Relaxed structures: Au on CdSe(0001)

The contact is strained to fit the semiconductor's face, in one or more orientations, and the learned potential PET-MAD chose the terminations. DFT then relaxed each cell, with the semiconductor's middle held.

A periodic cell with two interfaces (Au49Cd33Se32), relaxed in r2SCAN:
114
Lattice="8.6923 0 0 -4.3461 7.5277 0 0.1439 -2.9695 42.5471" pbc="T T T"
Se 0 2.509 1.332
Se 4.346 2.509 1.332
Se -2.173 6.273 1.332
Se 2.173 6.273 1.332
Cd 0 0 2.212
Cd 4.346 0 2.212
Cd -2.173 3.764 2.212
Cd 2.173 3.764 2.212
Se 0 0 4.877
Se 4.346 0 4.877
Se -2.173 3.764 4.877
Se 2.173 3.764 4.877
Cd 0 2.509 5.757
Cd 4.346 2.509 5.757
Cd -2.173 6.273 5.757
Cd 2.173 6.273 5.757
Se 0.004 2.493 8.414
Se 4.354 2.504 8.42
Se -2.176 6.266 8.41
Se 2.184 6.266 8.41
Cd 0.007 -0.013 9.327
Cd 4.352 -0.018 9.288
Cd -2.156 3.759 9.306
Cd 2.174 3.758 9.295
Se 4.335 -0.038 11.946
Se -0.018 -0.02 11.992
Se -2.14 3.773 11.969
Se 2.151 3.765 11.961
Cd 4.351 2.497 12.761
Cd 0.007 2.49 13.005
Cd -2.184 6.275 13.005
Cd 2.14 6.26 13.003
Au 0.053 0.023 15.437
Au 0.04 5.045 15.427
Au 2.94 0.017 15.47
Au 5.836 0.031 15.484
Au -1.407 2.521 15.477
Au 1.485 2.518 15.473
Au 4.394 2.529 15.535
Au -2.852 5.042 15.503
Au 2.949 5.044 15.474
Au 4.405 0.847 17.944
Au 7.31 0.847 17.929
Au 1.52 0.857 17.931
Au 0.061 3.378 17.914
Au 2.95 3.372 17.921
Au 5.864 3.371 17.945
Au -1.373 5.87 17.935
Au 1.507 5.871 17.922
Au 4.4 5.875 17.93
Au 1.54 -0.825 20.302
Au 4.438 -0.82 20.324
Au 7.331 -0.818 20.342
Au 0.09 1.688 20.299
Au 2.988 1.685 20.346
Au 5.89 1.684 20.33
Au -1.347 4.188 20.328
Au 1.539 4.192 20.318
Au 4.433 4.19 20.326
Au 0.145 0.014 22.698
Au 3.019 -0.01 22.739
Au 5.902 0.002 22.742
Au -1.308 2.504 22.696
Au 1.565 2.51 22.72
Au 4.479 2.516 22.704
Au -2.759 5.033 22.681
Au 0.128 5.035 22.705
Au 3.015 5.021 22.706
Au 0.234 -1.691 25.101
Au 5.986 -1.653 25.101
Au -1.259 0.866 25.102
Au 4.518 0.886 25.134
Au -2.742 3.332 25.082
Au 0.187 3.309 25.093
Au 3.109 3.365 25.1
Au 3.053 -1.683 25.183
Au 1.593 0.794 25.182
Cd 7.546 -0.8 27.345
Au -1.287 4.039 27.331
Au 4.552 -0.707 27.396
Au 3.023 1.693 27.387
Au 1.64 4.279 27.374
Se 2.389 3.26 29.642
Se 0.056 -0.474 29.673
Se -1.986 3.346 29.654
Se 4.542 -0.51 29.901
Cd 2.288 0.719 30.48
Cd 4.542 4.564 30.586
Cd 6.688 0.872 30.662
Cd 0.181 4.462 30.673
Se 2.29 0.787 33.179
Se 4.489 4.559 33.243
Se 6.655 0.821 33.301
Se 0.17 4.555 33.314
Cd 0.141 -0.455 34.136
Cd 4.455 -0.436 34.125
Cd -2.03 3.334 34.147
Cd 2.338 3.268 34.14
Se 0.144 -0.46 36.791
Se 4.49 -0.46 36.791
Se -2.029 3.304 36.791
Se 2.317 3.304 36.791
Cd 2.317 0.794 37.67
Cd 6.663 0.794 37.67
Cd 0.144 4.558 37.67
Cd 4.49 4.558 37.67
Se 2.317 0.794 40.335
Se 6.663 0.794 40.335
Se 0.144 4.558 40.335
Se 4.49 4.558 40.335
Cd 0.144 -0.46 41.215
Cd 4.49 -0.46 41.215
Cd -2.029 3.304 41.215
Cd 2.317 3.304 41.215

A periodic cell with two interfaces (Au40Cd24Se21), relaxed in r2SCAN:
85
Lattice="0 7.5277 0 -6.5192 -3.7639 0 1.7423 -2.0351 41.1472" pbc="T T T"
Se -2.173 -1.255 1.332
Se -4.346 2.509 1.332
Se 0 2.509 1.332
Cd -4.346 0 2.212
Cd 0 0 2.212
Cd -2.173 3.764 2.212
Se -4.346 0 4.877
Se 0 0 4.877
Se -2.173 3.764 4.877
Cd -2.173 -1.255 5.757
Cd -4.346 2.509 5.757
Cd 0 2.509 5.757
Se -2.163 -1.262 8.425
Se -4.338 2.506 8.413
Se 0.006 2.501 8.411
Cd -4.343 -0.005 9.298
Cd 0.016 -0.003 9.314
Cd -2.162 3.749 9.315
Se -4.364 0.012 11.959
Se 0.043 0 11.978
Se -2.151 3.718 11.977
Cd -2.175 -1.262 12.769
Cd -4.324 2.499 13.035
Cd 0.027 2.494 13.036
Au -3 1.386 15.441
Au -4.862 -0.776 15.458
Au -0.223 0.851 15.476
Au -5.787 1.924 15.473
Au -1.129 3.549 15.493
Au -3.925 4.073 15.471
Au -2.075 -1.299 15.552
Au -5.122 -2.354 18.022
Au -0.465 -0.731 18.012
Au -3.275 -0.195 18.028
Au -1.406 1.942 18.02
Au -4.195 2.489 18.034
Au 0.462 4.107 18.018
Au -2.332 4.63 18.026
Au -5.455 -3.974 20.513
Au -3.587 -1.825 20.495
Au -1.725 0.321 20.502
Au -4.515 0.866 20.502
Au 0.143 2.477 20.477
Au -2.649 3.015 20.487
Au -0.788 5.171 20.492
Au -3.866 -3.444 22.942
Au -4.808 -0.761 22.937
Au -2.954 1.397 22.94
Au -1.079 3.551 22.932
Au -2.002 -1.294 22.979
Au -0.16 0.848 22.963
Au 0.787 5.711 22.977
Au -2.335 -2.89 25.443
Au -5.138 -2.381 25.383
Au -3.291 -0.217 25.413
Au -1.416 1.913 25.395
Au 0.445 4.07 25.378
Au -0.484 -0.753 25.52
Au -4.211 2.465 25.483
Au -4.859 -0.839 27.741
Au -2.494 3.037 27.762
Au 1.056 0.028 27.921
Au -2.015 0.173 27.948
Au -0.471 5.131 27.9
Cd -3.026 -2.223 29.221
Cd -4.364 1.485 29.152
Cd -0.418 2.081 29.294
Se -2.614 -2.038 31.84
Se -4.769 1.724 31.799
Se -0.429 1.736 31.906
Cd -4.763 -3.306 32.731
Cd -2.632 0.477 32.73
Cd -0.422 4.255 32.728
Se -4.777 -3.29 35.391
Se -2.604 0.474 35.391
Se -0.431 4.238 35.391
Cd -2.604 -2.035 36.27
Cd -4.777 1.729 36.27
Cd -0.431 1.729 36.27
Se -2.604 -2.035 38.935
Se -4.777 1.729 38.935
Se -0.431 1.729 38.935
Cd -4.777 -3.29 39.815
Cd -2.604 0.474 39.815
Cd -0.431 4.238 39.815
